Relaxed point defects in Se3BW (P-3m1)

Each is one defect in a periodic cell, named by the atoms that it adds and removes. Nearby atoms may have rearranged, and its site needn't be the most stable one. Unless it was free, the lattice is the bulk crystal's, which may come from another functional.

Se in place of one B atom (B35Se109W36, charge -1), loosely relaxed in r2SCAN+rVV10:
180
Lattice="9.8507 0 0 4.9254 8.531 0 0 0 40.5122" pbc="T T T"
Se 7.821 1.167 1.379
Se 4.92 6.21 1.388
Se 9.868 3.761 1.83
Se 8.186 6.674 1.835
Se 11.505 6.653 1.76
Se 4.852 0.943 1.862
Se 1.696 0.985 1.91
Se 3.238 3.753 1.864
Se 6.608 3.827 1.904
B 6.593 0.069 2.605
B 3.349 5.698 2.611
B 8.211 2.767 2.674
B 4.932 2.858 2.734
B 6.495 5.74 2.681
B 9.869 5.705 2.679
B 3.262 0.007 2.815
B 11.483 2.84 2.812
Se 9.821 0.009 3.108
B 6.657 0.07 4.314
B 3.379 5.751 4.318
B 8.264 2.809 4.373
B 4.959 2.875 4.412
B 9.895 5.723 4.354
B 6.556 5.77 4.377
B 3.322 0.022 4.499
B 1.674 2.883 4.498
B 0.186 0.115 5.004
Se 8.238 4.765 5.226
Se 6.615 1.921 5.298
Se 4.96 4.786 5.302
Se 11.569 4.831 5.275
Se 9.959 7.621 5.272
Se 3.336 1.937 5.377
Se 13.169 7.615 5.393
Se 9.896 2.092 5.608
Se 6.746 7.538 5.606
Se 1.665 0.967 8.736
Se 4.949 0.965 8.736
Se 8.232 0.966 8.736
Se 3.304 3.813 8.735
Se 6.594 3.812 8.732
Se 9.874 3.819 8.745
Se 8.24 6.648 8.744
Se 4.947 6.654 8.735
Se 11.513 6.653 8.741
W 3.302 1.91 10.403
W 6.585 1.911 10.404
W 9.868 1.913 10.405
W 4.944 4.753 10.403
W 8.228 4.754 10.414
W 11.511 4.754 10.413
W 6.587 7.594 10.404
W 9.869 7.598 10.413
W 13.151 7.596 10.408
Se 1.666 0.966 12.069
Se 4.948 0.971 12.073
Se 8.233 0.968 12.071
Se 3.31 3.809 12.072
Se 6.587 3.809 12.072
Se 9.874 3.807 12.078
Se 4.951 6.653 12.071
Se 8.23 6.655 12.078
Se 11.516 6.656 12.077
Se 3.286 1.898 15.318
Se 6.568 1.899 15.318
Se 9.852 1.899 15.318
Se 4.928 4.742 15.318
Se 8.213 4.743 15.317
Se 11.493 4.743 15.317
Se 6.569 7.587 15.317
Se 9.852 7.585 15.318
Se 13.136 7.586 15.318
W 1.649 0.956 16.987
W 4.933 0.955 16.987
W 8.216 0.956 16.987
W 3.29 3.8 16.987
W 6.576 3.8 16.987
W 9.858 3.799 16.987
W 4.933 6.643 16.987
W 8.216 6.643 16.987
W 11.499 6.643 16.987
Se 3.286 1.899 18.656
Se 6.569 1.899 18.656
Se 9.853 1.898 18.657
Se 4.928 4.742 18.656
Se 8.212 4.743 18.657
Se 11.494 4.742 18.657
Se 6.569 7.587 18.656
Se 9.852 7.585 18.657
Se 13.137 7.586 18.656
Se 1.642 0.952 21.884
Se 4.926 0.952 21.884
Se 8.21 0.951 21.884
Se 3.284 3.794 21.884
Se 6.566 3.794 21.884
Se 9.851 3.796 21.883
Se 4.926 6.639 21.883
Se 8.209 6.638 21.883
Se 11.493 6.639 21.883
W 3.279 1.894 23.553
W 6.563 1.894 23.553
W 9.846 1.895 23.552
W 4.92 4.739 23.553
W 8.203 4.738 23.552
W 11.488 4.738 23.552
W 6.562 7.582 23.552
W 9.846 7.582 23.552
W 13.13 7.582 23.552
Se 1.642 0.951 25.223
Se 4.926 0.951 25.222
Se 8.21 0.952 25.223
Se 3.284 3.794 25.222
Se 6.566 3.794 25.223
Se 9.851 3.796 25.222
Se 4.926 6.639 25.223
Se 8.21 6.639 25.222
Se 11.492 6.639 25.222
Se 3.277 1.896 28.457
Se 6.561 1.896 28.456
Se 9.844 1.896 28.456
Se 4.919 4.739 28.456
Se 8.205 4.741 28.456
Se 11.486 4.741 28.455
Se 6.561 7.584 28.455
Se 9.846 7.583 28.455
Se 13.129 7.584 28.456
W 1.64 0.953 30.124
W 4.925 0.953 30.124
W 8.208 0.953 30.124
W 3.282 3.797 30.123
W 6.567 3.798 30.123
W 9.85 3.797 30.123
W 4.925 6.641 30.123
W 8.209 6.641 30.123
W 11.492 6.641 30.123
Se 3.277 1.896 31.792
Se 6.562 1.897 31.793
Se 9.844 1.896 31.794
Se 4.919 4.74 31.792
Se 8.204 4.741 31.792
Se 11.486 4.741 31.792
Se 6.56 7.583 31.793
Se 9.845 7.583 31.792
Se 13.129 7.583 31.794
Se 4.883 0.935 35.14
Se 3.235 3.791 35.139
Se 1.6 0.944 35.161
Se 8.17 0.944 35.162
Se 6.529 3.789 35.155
Se 9.811 3.789 35.161
Se 4.886 6.632 35.164
Se 8.17 6.629 35.161
Se 11.45 6.63 35.155
B 4.878 2.836 36.04
B 8.17 2.842 36.075
B 11.454 2.843 36.07
B 6.53 5.683 36.076
B 9.813 5.685 36.078
B 13.093 5.683 36.067
B 8.171 8.527 36.07
B 11.451 8.527 36.066
B 14.738 8.529 36.078
B 3.255 0.003 37.75
B 6.537 0.007 37.744
B 4.889 2.846 37.712
B 11.462 2.851 37.75
B 13.106 5.693 37.745
B 9.822 0.007 37.758
B 8.177 2.851 37.754
B 6.538 5.69 37.755
B 9.822 5.693 37.759
Se 6.522 1.911 38.635
Se 4.896 4.727 38.637
Se 3.259 1.904 38.652
Se 9.824 1.905 38.669
Se 8.181 4.746 38.674
Se 11.469 4.747 38.666
Se 6.541 7.59 38.668
Se 9.825 7.593 38.666
Se 13.105 7.591 38.661
